Relaxed structures: amorphous SiO2/HfO2 with an oxide layer of 75% Sn and 25% Tl

Each slab has the added oxide between SiO2 below and HfO2 above. Learned potentials melted, quenched and relaxed it. DFT then relaxed only its middle, for up to 12 steps.

A slab (Hf24O109Si24Sn6Tl2), relaxed in r2SCAN:
165
Lattice="10.5 0 0 0 10.5 0 0 0 29" pbc="T T F"
O 0.204 5.249 5.068
O 2.096 7.242 5.201
O 9.776 2.42 5.323
O 10 7.893 5.423
O 7.37 8.236 5.406
O 7.091 1.838 5.468
O 4.869 7.239 5.537
O 8.949 10.359 5.532
Si 0.604 6.722 5.688
Si 10.411 3.842 5.905
Si 8.625 1.405 5.955
Si 3.409 7.758 6.046
Si 8.78 8.806 6.005
O 4.255 3.054 6.073
O 3.461 9.398 6.07
Si 6.324 7.329 6.259
Si 5.748 2.313 6.356
O 7.015 5.874 6.448
O 1.421 3.504 6.488
O 9.135 4.276 6.817
O 5.224 0.851 6.877
Si 2.862 2.906 6.995
Si 3.783 0.12 7.101
O 2.651 1.291 7.064
O 6.499 3.457 7.228
Si 7.624 4.631 7.272
O 0.657 6.54 7.306
O 3.221 7.095 7.524
O 8.755 1.414 7.598
O 6.136 8.044 7.722
O 8.639 8.682 7.653
Si 1.826 6.92 8.347
O 3.176 3.6 8.453
Si 7.291 8.768 8.613
O 3.758 9.966 8.562
O 7.843 4.937 8.836
O 7.026 10.352 8.86
Si 8.21 0.96 9.041
O 1.549 8.399 8.957
O 2.024 5.772 9.434
Si 2.548 9.51 9.608
O 7.712 2.333 9.781
Si 2.629 4.292 9.799
O 9.392 0.239 9.881
O 1.306 3.34 10.034
O 1.563 0.238 10.062
Si 7.934 3.91 10.098
O 7.532 8.158 10.066
O 9.43 4.126 10.716
Si 0.162 0.333 10.89
O 3.619 4.252 11.013
O 3.167 8.862 10.954
Si 0.251 3.301 11.206
O 6.937 4.333 11.311
O 10.476 1.783 11.618
Si 7.835 7.995 11.623
O 9.345 7.4 11.827
O 1.471 6.95 11.862
O 6.799 6.866 12.118
O 0.111 9.81 12.116
Si 2.778 7.831 12.163
O 4.146 6.953 12.33
O 0.718 4.086 12.544
Tl 3.585 2.59 12.579
Si 7.106 5.345 12.564
Sn 10.463 5.872 12.572
O 7.806 9.255 12.691
O 8.548 5.187 13.268
O 2.499 8.62 13.57
Hf 9.879 8.705 13.575
O 5.872 5.141 13.658
Si 4.626 6.298 13.708
Tl 8.518 2.213 14.063
O 3.353 5.44 14.218
O 0.092 6.872 14.294
O 5.206 10.182 14.344
O 8.253 7.745 14.595
O 5.13 7.484 14.727
Sn 6.664 8.911 14.661
Sn 3.546 9.381 15.059
O 10.383 9.559 15.236
O 2.236 0.324 15.414
O 1.847 3.628 15.512
O 9.522 4.324 15.542
O 10.418 1.589 15.556
O 4.423 3.492 15.562
Si 3.148 4.533 15.559
Hf 9.118 6.238 15.676
Si 0.721 0.242 15.932
Sn 6.137 4.169 16.069
O 7.233 5.754 16.338
O 7.325 2.651 16.386
O 7.402 9.63 16.351
Sn 0.245 3.246 16.589
O 3.232 5.577 16.767
O 3.585 8.864 16.94
O 9.292 6.781 17.547
O 0.734 0.064 17.599
O 0.631 4.633 18.002
O 9.765 2.384 18.134
O 6 4.323 18.096
O 6.049 0.744 18.166
Hf 7.398 9.638 18.305
Hf 7.407 2.385 18.393
O 1.496 7.657 18.385
O 6.592 7.731 18.359
Sn 2.383 9.54 18.404
Hf 2.321 5.7 18.512
Hf 7.631 5.935 18.553
O 3.118 0.884 18.844
O 9.21 9.157 19.024
O 3.137 3.913 19.133
O 8.238 4.037 19.21
O 8.293 0.868 19.357
Hf 10.286 0.743 19.484
O 3.91 6.272 19.582
Hf 10.358 7.672 19.611
Hf 4.811 0.628 19.729
O 3.843 9.176 19.746
Hf 10.174 4.206 19.764
Hf 4.857 4.342 19.785
Hf 5.195 7.747 19.826
O 9.045 6.186 19.972
O 5.916 2.501 20.108
O 0.998 9.588 20.142
O 1.033 5.835 20.234
O 6.314 5.942 20.248
O 6.288 9.546 20.214
O 0.633 2.452 20.271
O 5.021 0.732 21.876
O 10.273 0.733 21.875
O 5.021 4.233 21.877
O 10.272 4.232 21.872
O 5.022 7.731 21.873
O 10.271 7.738 21.874
O 2.3 0.737 22.069
O 7.55 0.73 22.074
O 2.3 4.235 22.071
O 7.548 4.229 22.071
O 2.299 7.738 22.066
O 7.549 7.733 22.072
Hf 1.186 2.486 22.357
Hf 6.434 2.479 22.36
Hf 1.186 5.987 22.354
Hf 6.435 5.981 22.359
Hf 1.183 9.487 22.355
Hf 6.435 9.482 22.36
Hf 3.769 0.733 23.46
Hf 9.023 0.731 23.462
Hf 3.771 4.234 23.462
Hf 9.022 4.231 23.458
Hf 3.769 7.735 23.457
Hf 9.022 7.734 23.46
O 5.066 2.482 23.834
O 10.317 2.485 23.83
O 5.068 5.986 23.834
O 10.318 5.986 23.828
O 5.06 9.482 23.828
O 10.313 9.487 23.83
O 2.624 2.486 23.886
O 7.875 2.482 23.888
O 2.626 5.987 23.881
O 7.877 5.981 23.883
O 2.619 9.486 23.885
O 7.871 9.483 23.893

A slab (Hf24O109Si24Sn6Tl2), relaxed in r2SCAN:
165
Lattice="10.5 0 0 0 10.5 0 0 0 29" pbc="T T F"
O 7.592 0.254 5.102
O 5.003 0.852 5.093
O 8.409 8.034 5.107
O 10.147 10.115 5.328
O 2.281 0.068 5.379
O 4.732 4.597 5.542
O 7.334 5.437 5.479
O 6.743 2.852 5.648
Si 8.635 9.6 5.63
Si 6.46 1.243 5.763
O 3.147 2.494 5.846
O 2.041 4.934 5.816
Si 3.574 0.929 5.891
O 9.927 5.965 5.912
Si 8.407 6.592 5.938
Si 6.264 4.363 6.098
Si 3.355 4.049 6.231
Si 0.918 10.482 6.277
Si 0.693 5.272 6.684
O 0.814 1.424 6.999
O 8.428 9.501 7.239
O 0.218 3.897 7.348
O 3.861 0.274 7.367
O 6.341 0.931 7.355
O 7.872 6.981 7.43
O 5.873 8.886 7.546
O 0.94 9.397 7.481
O 6.105 4.55 7.729
O 3.555 4.084 7.856
O 1.153 6.205 7.911
Si 7.405 8.448 7.935
Si 5.293 10.36 8.007
Si 0.314 2.493 8.089
O 9.287 2.164 8.482
Si 4.897 4.13 8.77
Si 0.582 9.41 9.08
O 9.728 10.244 9.285
O 1.25 2.596 9.398
Si 0.665 6.406 9.422
O 0.254 7.943 9.604
O 7.576 8.434 9.558
O 5.049 10.194 9.598
Si 9.036 1.114 9.674
O 5.387 2.862 9.686
O 9.873 5.543 9.823
O 7.45 1.225 9.896
O 4.544 5.28 9.886
O 1.698 10.023 10.092
O 1.978 6.04 10.248
O 3.968 7.789 10.362
Si 6.727 2.526 10.565
O 7.677 3.828 10.615
Si 3.504 6.257 10.663
Si 4.68 9.171 10.815
O 9.864 1.722 10.942
Si 0.842 2.449 10.971
Si 7.606 8.621 11.175
Sn 9.289 4.588 11.4
O 2.046 1.608 11.638
O 6.031 8.774 11.627
O 8.379 9.956 11.647
Si 2.108 10.465 11.613
O 0.568 3.814 11.761
O 3.665 9.991 11.793
O 8.351 7.404 11.963
O 6.504 2.016 12.113
O 3.391 5.901 12.233
O 1.205 10.001 12.85
Sn 7.886 0.83 12.951
O 8.796 5.214 13.165
Tl 4.266 2.941 13.282
Si 8.879 6.834 13.44
O 9.576 1.576 13.507
Si 3.295 6.207 13.818
O 10.334 7.253 13.953
O 4.804 5.762 14.194
O 2.887 7.69 14.257
O 6.863 10.406 14.328
Sn 0.468 0.493 14.454
O 7.76 7.225 14.556
O 2.106 5.358 14.665
O 1.77 1.929 14.841
Tl 3.953 10.036 14.806
Sn 6.125 6.591 15.323
Hf 1.198 7.398 15.526
O 7.586 2.392 15.707
O 4.001 3.398 15.746
O 1.178 9.463 15.67
O 9.437 0.226 15.795
Sn 2.001 3.642 15.806
Hf 7.318 0.525 16.137
O 5.294 7.989 16.332
O 6.304 4.944 16.353
O 0.062 3.772 16.547
O 10.145 7.537 16.76
O 5.488 0.48 16.876
Hf 7.955 3.924 16.933
Sn 10.007 9.416 17.176
O 2.397 6.978 17.296
Hf 4.7 3.966 17.528
O 2.538 4.206 17.698
O 8.06 9.786 17.754
O 8.647 5.554 17.863
Hf 4.289 7.712 18.041
Si 0.068 3.274 18.114
O 3.156 9.44 18.195
O 9.047 2.68 18.253
O 6.562 3.282 18.273
O 1.035 2.034 18.423
O 4.477 5.76 18.402
O 4.069 2.257 18.528
Hf 4.665 0.311 18.647
O 0.335 9.841 18.859
O 5.642 8.906 19.053
O 0.443 4.494 19.172
Hf 2.24 5.781 19.151
Hf 9.387 5.995 19.579
O 0.7 7.107 19.582
O 6.242 0.83 19.732
Hf 2.456 2.447 19.7
Hf 1.834 9.044 19.747
Hf 7.464 9.504 19.71
Hf 7.644 2.384 19.807
O 3.228 7.509 20.013
O 8.473 7.749 20.131
O 3.058 0.539 20.195
O 8.639 0.662 20.249
O 3.134 4.229 20.24
O 8.508 4.209 20.299
O 1.999 2.403 21.851
O 7.248 2.406 21.862
O 1.997 5.907 21.855
O 7.244 5.909 21.868
O 1.995 9.398 21.851
O 7.242 9.402 21.864
O 4.527 5.902 22.049
O 4.528 2.402 22.052
O 9.775 2.404 22.056
O 9.773 5.904 22.056
O 4.524 9.4 22.057
O 9.771 9.399 22.06
Hf 3.415 0.651 22.334
Hf 8.663 0.652 22.346
Hf 3.413 4.152 22.334
Hf 8.661 4.152 22.349
Hf 3.41 7.65 22.337
Hf 8.657 7.652 22.35
Hf 0.753 2.4 23.439
Hf 5.998 2.401 23.446
Hf 0.748 5.901 23.442
Hf 5.992 5.901 23.449
Hf 0.751 9.398 23.441
Hf 5.996 9.4 23.449
O 2.046 0.648 23.805
O 7.293 0.653 23.817
O 2.046 4.147 23.808
O 7.292 4.149 23.823
O 2.046 7.653 23.815
O 7.293 7.656 23.829
O 4.851 0.652 23.868
O 10.106 0.652 23.869
O 4.849 4.154 23.866
O 10.105 4.154 23.87
O 4.849 7.648 23.868
O 10.104 7.649 23.873

A slab (Hf24O109Si24Sn6Tl2), relaxed in r2SCAN:
165
Lattice="10.5 0 0 0 10.5 0 0 0 30" pbc="T T F"
O 1.678 7.81 5.465
O 2.26 10.498 5.697
O 1.025 2.388 5.907
O 9.948 6.637 5.93
O 1.518 5.007 5.962
O 4.038 8.484 6.117
O 7.526 5.428 6.236
Si 1.042 6.544 6.246
Si 2.509 8.99 6.223
Si 2.102 1.363 6.573
O 3.497 2.172 6.562
O 5.747 3.474 6.637
O 5.216 6.1 6.597
O 5.687 0.768 6.723
Si 0.705 3.779 6.682
O 9.637 4.157 6.655
Si 9.001 5.64 6.784
Si 6.244 4.941 7.083
Si 4.938 7.596 7.125
Si 4.978 2.168 7.177
O 6.199 8.6 7.397
O 1.365 6.654 7.845
O 2.074 9.091 7.775
Si 6.011 10.142 7.864
O 1.629 1.094 8.121
O 0.963 3.523 8.284
O 8.922 6.267 8.276
O 7.383 0.137 8.532
O 4.189 7.248 8.493
O 9.574 1.588 8.581
O 6.573 4.87 8.69
O 4.911 2.234 8.82
Si 1.471 7.997 8.771
Si 0.591 2.062 8.924
O 4.709 10.22 8.889
O 10.448 8.305 9.198
Si 8.236 1.189 9.4
O 7.488 2.574 9.555
Si 9.494 7.042 9.57
Si 4.641 1.028 9.879
Si 6.982 4.01 9.991
Si 3.885 7.438 10.105
O 2.281 7.668 10.104
O 10.316 5.908 10.435
O 0.664 2.106 10.537
O 8.339 7.673 10.532
O 8.601 0.469 10.775
O 3.351 1.449 10.781
O 4.314 6.039 10.775
O 5.668 3.775 10.876
O 8.102 4.676 10.934
O 5.788 0.785 11.005
O 4.419 8.583 11.113
Si 9.491 5.164 11.622
Si 4.719 4.791 11.674
O 3.362 3.961 11.958
Si 0.387 2.359 12.11
Si 3.291 2.363 12.143
Si 8.286 7.72 12.166
O 10.253 3.866 12.267
Si 8.656 0.318 12.361
Si 5.757 0.835 12.628
O 6.755 7.538 12.628
O 9.118 6.383 12.655
O 8.814 9.214 12.687
O 1.902 9.351 12.683
O 9.948 1.212 12.816
O 1.837 2.153 12.846
O 4.609 1.958 13.04
O 5.57 5.157 12.996
Sn 3.803 8.842 13.011
O 7.332 1.008 13.056
O 5.273 10.046 13.432
Si 5.915 6.594 13.665
O 4.453 7.244 13.945
Sn 1.052 9.184 14.442
O 10.402 7.66 14.844
O 6.776 6.421 14.997
O 2.98 9.125 15.075
Tl 3.053 1.557 16.019
O 0.35 10.074 16.042
O 8.001 9.191 16.312
O 5.382 9.136 16.429
Tl 7.116 3.888 16.61
Sn 6.764 7.576 16.615
Sn 9.872 8.358 16.645
Sn 3.615 8.096 16.704
Hf 6.706 0.266 16.89
O 5.247 1.633 17.018
O 1.768 7.389 17.097
O 8.284 1.405 17.227
O 5.004 6.646 17.154
O 8.561 6.767 17.154
O 10.151 8.242 18.667
O 6.412 0.05 18.801
O 6.812 7.986 18.815
O 3.587 8.254 18.762
O 3.216 0.392 18.936
O 3.216 2.89 18.873
O 10.467 2.936 18.878
O 10.412 0.421 19.029
O 6.829 5.477 19.023
O 10.366 5.72 19.031
Sn 8.767 1.741 19.143
O 6.849 2.647 19.079
O 3.283 5.705 19.058
Hf 1.572 6.872 19.078
Hf 4.96 1.685 19.173
Hf 5.085 6.783 19.321
Hf 8.556 6.786 19.276
Hf 1.576 1.695 19.415
O 1.563 8.368 20.436
Hf 3.358 9.521 20.428
Hf 10.294 9.499 20.421
Hf 6.837 4.114 20.529
Hf 3.289 4.255 20.489
Hf 10.376 4.282 20.494
Hf 6.787 9.424 20.459
O 8.457 0.352 20.747
O 5.005 3.099 20.666
O 8.674 3.101 20.698
O 5.083 8.293 20.744
O 8.57 8.315 20.66
O 5.038 0.371 20.882
O 1.58 3.077 20.858
O 1.571 5.62 20.934
O 8.58 5.577 20.946
O 1.59 0.341 20.962
O 5.066 5.568 20.958
O 3.31 4.457 22.6
O 6.812 4.457 22.602
O 10.313 4.459 22.603
O 3.312 9.707 22.589
O 6.809 9.71 22.59
O 10.312 9.712 22.588
O 3.311 1.733 22.784
O 6.811 1.734 22.787
O 10.311 1.738 22.785
O 3.312 6.981 22.795
O 6.813 6.982 22.793
O 10.312 6.984 22.783
Hf 1.561 0.619 23.071
Hf 5.06 0.617 23.07
Hf 8.561 0.62 23.07
Hf 1.561 5.867 23.084
Hf 5.062 5.867 23.085
Hf 8.562 5.866 23.085
Hf 3.312 3.199 24.18
Hf 6.811 3.199 24.182
Hf 10.312 3.2 24.183
Hf 3.312 8.456 24.176
Hf 6.813 8.456 24.176
Hf 10.312 8.454 24.17
O 1.56 9.745 24.542
O 5.059 9.746 24.543
O 8.558 9.745 24.539
O 1.561 2.05 24.602
O 5.06 2.051 24.6
O 8.561 2.05 24.604
O 1.563 4.493 24.556
O 5.06 4.492 24.554
O 8.56 4.492 24.558
O 1.557 7.305 24.605
O 5.062 7.306 24.608
O 8.565 7.306 24.605

A slab (Hf24O109Si24Sn6Tl2), relaxed in r2SCAN:
165
Lattice="10.5 0 0 0 10.5 0 0 0 29" pbc="T T F"
O 0.426 2.668 5.012
O 3.056 2.138 5.134
O 5.72 2.302 5.077
O 8.345 2.953 5.164
O 6.562 4.777 5.643
Si 6.883 3.196 5.772
Si 4.426 1.811 5.925
Si 9.728 3.36 5.873
Si 1.737 2.535 5.968
O 10.031 4.957 5.998
O 4.343 6.039 5.967
O 3.531 8.483 6.045
O 1.696 6.511 6.146
O 4.562 0.267 6.301
Si 3.181 6.99 6.547
O 1.871 3.975 6.736
Si 5.746 5.693 6.692
Si 0.891 5.282 6.838
O 1.403 1.349 7.044
O 6.633 6.939 7.18
Si 4.098 9.515 7.168
O 4.299 2.592 7.348
O 6.863 2.815 7.367
O 9.836 2.84 7.427
O 9.449 0.381 7.902
Si 0.095 1.511 7.999
O 5.412 4.876 8.053
O 5.341 8.984 8.057
Si 5.512 3.273 8.167
O 3.284 7.019 8.182
O 7.892 8.933 8.229
O 2.936 9.624 8.32
O 0.522 5.616 8.376
Si 6.588 8.017 8.384
O 0.935 8.069 8.977
Si 2.548 8.243 9.026
Si 8.415 10.241 8.98
O 7.154 0.734 9.132
O 0.64 1.76 9.538
Si 0.34 6.656 9.56
O 5.572 2.752 9.675
O 6.353 7.34 9.822
O 9.383 6.906 10.165
Si 6.332 1.466 10.298
O 8.971 9.892 10.469
O 2.927 8.266 10.6
O 1.332 6.23 10.806
O 5.177 0.45 10.864
Si 1.1 2.071 11.051
O 2.553 2.833 11.242
O 7.39 1.875 11.437
Si 6.115 7.239 11.403
Si 1.901 7.521 11.638
Sn 9.191 8.301 11.588
O 10.418 2.912 11.815
O 5.096 6.022 11.8
O 1.294 0.714 11.956
O 5.393 8.549 12.003
O 7.556 7.176 12.139
O 0.634 8.38 12.145
Si 5.03 10.088 12.216
O 5.043 2.848 12.576
Si 3.461 3.055 12.596
O 3.534 10.11 12.83
O 2.803 7.07 12.89
Si 3.983 5.986 12.984
O 3.238 4.563 13.144
Si 2.281 0.52 13.238
O 6.063 0.156 13.338
Sn 6.739 2.067 13.266
Si 9.742 2.738 13.276
O 9.35 1.203 13.62
O 8.298 3.453 13.559
O 8.935 8.833 13.588
O 2.827 2.001 13.706
Tl 9.165 5.918 13.778
O 0.244 3.41 14.376
O 4.765 6.35 14.362
Sn 10.059 10.12 14.499
O 1.49 10.348 14.49
Tl 6.741 8.932 14.988
O 7.113 5.146 15.103
O 6.734 1.997 15.245
Si 5.628 5.611 15.478
O 5.055 4.089 15.843
Hf 7.541 3.456 16.212
Hf 0.385 3.705 16.291
O 9.342 10.192 16.326
O 9.359 5.064 16.512
O 1.813 2.19 16.736
O 9.277 2.454 16.697
Sn 3.445 3.406 16.672
O 2.051 4.924 16.65
O 5.706 6.543 16.772
O 4.103 1.838 17.773
Hf 8.898 0.819 17.874
O 7.085 2.02 17.968
O 1.253 9.385 17.973
O 7.237 4.525 18.145
Hf 2.206 0.63 18.246
O 7.233 9.976 18.24
O 3.972 9.904 18.33
O 3.967 4.468 18.364
Sn 9.12 5.607 18.426
O 0.354 4.159 18.475
O 3.737 6.947 18.458
Hf 5.582 0.667 18.602
O 0.247 1.163 18.694
Hf 2.054 5.853 18.707
Hf 5.627 6.041 18.67
O 0.168 6.846 18.673
O 7.719 6.993 18.843
Hf 0.574 8.689 19.664
O 2.267 2.106 19.784
Hf 7.282 3.251 19.801
Hf 3.779 8.511 19.809
Hf 7.314 8.704 19.816
O 8.86 2.031 19.904
Hf 0.259 2.838 19.924
Sn 3.878 3.279 19.96
O 5.589 7.526 20.019
O 5.523 2.109 20.062
O 9.188 9.496 20.109
O 8.993 4.624 20.24
O 2.071 7.396 20.15
O 2.234 4.663 20.323
O 5.648 4.676 20.317
O 2.149 9.976 20.287
O 5.661 9.988 20.308
O 0.374 8.748 21.945
O 3.876 8.749 21.946
O 7.38 8.744 21.948
O 0.375 3.497 21.956
O 3.877 3.497 21.953
O 7.385 3.495 21.956
O 0.374 0.775 22.139
O 3.879 0.775 22.142
O 7.378 0.772 22.137
O 0.373 6.022 22.148
O 3.874 6.021 22.149
O 7.377 6.021 22.148
Hf 2.122 4.908 22.438
Hf 5.625 4.91 22.44
Hf 9.125 4.904 22.443
Hf 2.124 10.161 22.426
Hf 5.627 10.158 22.429
Hf 9.126 10.155 22.425
Hf 0.374 2.24 23.535
Hf 3.877 2.244 23.535
Hf 7.378 2.237 23.535
Hf 0.373 7.496 23.532
Hf 3.873 7.497 23.532
Hf 7.376 7.494 23.534
O 2.127 3.535 23.91
O 5.625 3.535 23.909
O 9.126 3.532 23.918
O 2.122 8.788 23.898
O 5.621 8.79 23.904
O 9.125 8.787 23.904
O 2.125 1.094 23.954
O 5.63 1.093 23.958
O 9.124 1.088 23.956
O 2.122 6.347 23.962
O 5.625 6.349 23.962
O 9.123 6.345 23.965

A slab (Hf24O109Si24Sn6Tl2), relaxed in r2SCAN:
165
Lattice="10.5 0 0 0 10.5 0 0 0 30" pbc="T T F"
O 8.34 2.939 5.45
O 9.342 5.638 5.69
O 2.795 9.296 5.88
O 4.373 0.968 6.038
O 0.444 3.66 6.048
O 0.24 7.899 6.014
Si 9.357 4.074 6.136
O 2.63 5.498 6.155
O 7.881 7.636 6.411
O 5.598 9.187 6.461
O 5.832 3.13 6.579
Si 9.432 7.019 6.557
Si 4.148 9.952 6.586
O 2.979 3.093 6.655
O 5.072 6.774 6.748
Si 1.805 4.212 6.78
Si 1.552 8.604 6.753
Si 4.413 2.364 6.887
Si 7.42 2.819 6.859
Si 6.339 7.835 7.025
Si 3.541 6.37 7.203
O 8.438 3.956 7.534
O 2.469 7.542 7.618
O 0.802 9.751 7.617
O 7.462 1.465 7.792
O 9.897 6.681 8.098
O 1.189 4.68 8.237
O 3.784 10.035 8.178
O 4.423 2.023 8.475
O 3.766 5.393 8.478
O 6.7 7.83 8.602
O 9.77 1.144 8.842
Si 0.62 0.262 8.856
O 1.883 1.278 8.857
Si 3.447 0.871 9.04
Si 0.252 5.694 9.098
Si 8.202 1.289 9.246
O 9.668 4.648 9.741
O 5.859 4.129 9.825
Si 4.608 5.168 9.835
O 7.832 10.34 9.76
O 7.822 2.491 10.22
Si 6.394 7.678 10.188
O 5.265 6.556 10.412
O 0.504 10.097 10.359
O 0.935 6.329 10.484
O 3.683 0.716 10.624
O 3.5 4.49 10.758
O 7.97 7.697 10.766
Si 6.554 3.254 10.997
O 6.12 9.108 10.989
Si 7.779 9.327 11.012
Sn 9.362 3.7 11.389
O 10.094 1.852 11.607
Si 10.35 0.247 11.72
O 5.645 2.111 11.654
Si 4.22 1.375 11.999
O 7.494 4.077 12.017
O 8.883 9.939 12.024
Si 0.821 6.083 12.141
Si 3.355 4.238 12.346
O 3.244 2.603 12.527
O 10.176 5.006 12.573
O 2.159 5.271 12.736
O 4.436 0.155 13.034
O 0.554 7.431 12.992
O 0.703 10.375 13.025
O 4.728 4.684 13.073
O 5.276 7.917 13.191
Si 4.973 9.384 13.919
Sn 5.385 6.177 14.129
Tl 8.454 1.668 14.171
Sn 0.058 8.944 14.216
O 6.319 9.798 14.693
O 3.816 9.034 15.02
O 8.953 9.696 15.042
O 0.18 2.413 15.146
O 6.801 5.486 15.24
Tl 0.674 4.912 15.514
O 4.062 6.466 15.54
O 1.051 8.658 15.827
Si 4.103 7.95 16.203
Hf 7.357 9.46 16.354
O 8.785 1.468 16.674
Si 10.374 2.082 16.663
O 8.076 7.638 16.656
O 3.353 0.442 17.047
O 5.5 8.305 17.012
Sn 7.11 6.014 17.154
O 6.39 0.583 17.335
Sn 1.853 9.72 17.263
O 3.006 7.949 17.391
O 0.524 0.815 17.496
O 7.988 4.22 17.49
O 0.088 3.384 17.613
Sn 7.336 2.344 17.747
O 5.51 2.839 18.212
O 5.454 5.861 18.272
Hf 4.595 0.862 18.528
O 0.697 9.186 18.898
O 8.473 9.391 18.906
O 8.298 6.199 18.969
O 0.324 6.013 19.054
O 8.713 2.295 19.225
O 3.36 2.426 19.199
Hf 9.568 4.338 19.172
O 3.16 5.874 19.2
Hf 4.301 7.6 19.158
O 3.465 9.551 19.226
Hf 4.464 4.25 19.346
Hf 9.668 0.532 19.355
Hf 9.803 7.696 19.491
O 5.862 0.184 19.952
O 6.039 7.739 20.205
O 0.81 0.785 20.425
O 0.739 3.926 20.394
O 5.824 4.556 20.638
Hf 1.741 5.835 20.636
Hf 7.176 9.486 20.648
Hf 2.075 2.384 20.735
Hf 7.173 5.948 20.716
Hf 2.05 9.474 20.687
O 0.727 7.692 20.922
O 8.646 4.561 20.98
O 3.274 7.685 21.002
O 8.692 0.314 21.075
O 3.19 4.199 21.117
O 8.519 7.713 21.101
O 3.172 0.658 21.225
O 2.094 2.439 22.776
O 7.345 2.438 22.767
O 2.095 5.938 22.778
O 7.346 5.938 22.767
O 2.094 9.44 22.777
O 7.345 9.439 22.767
O 4.62 2.434 22.972
O 9.872 2.435 22.967
O 4.62 5.933 22.97
O 9.873 5.936 22.965
O 4.62 9.434 22.972
O 9.871 9.434 22.968
Hf 3.507 0.685 23.264
Hf 8.759 0.684 23.252
Hf 3.507 4.184 23.263
Hf 8.759 4.185 23.252
Hf 3.508 7.684 23.262
Hf 8.759 7.684 23.251
Hf 0.842 2.434 24.36
Hf 6.096 2.433 24.354
Hf 0.841 5.934 24.359
Hf 6.096 5.933 24.353
Hf 0.842 9.433 24.36
Hf 6.096 9.433 24.354
O 2.136 0.687 24.736
O 7.389 0.687 24.724
O 2.136 4.184 24.735
O 7.388 4.186 24.722
O 2.136 7.686 24.733
O 7.388 7.685 24.721
O 4.949 0.683 24.785
O 10.195 0.684 24.78
O 4.949 4.184 24.785
O 10.195 4.185 24.781
O 4.948 7.683 24.785
O 10.194 7.683 24.782
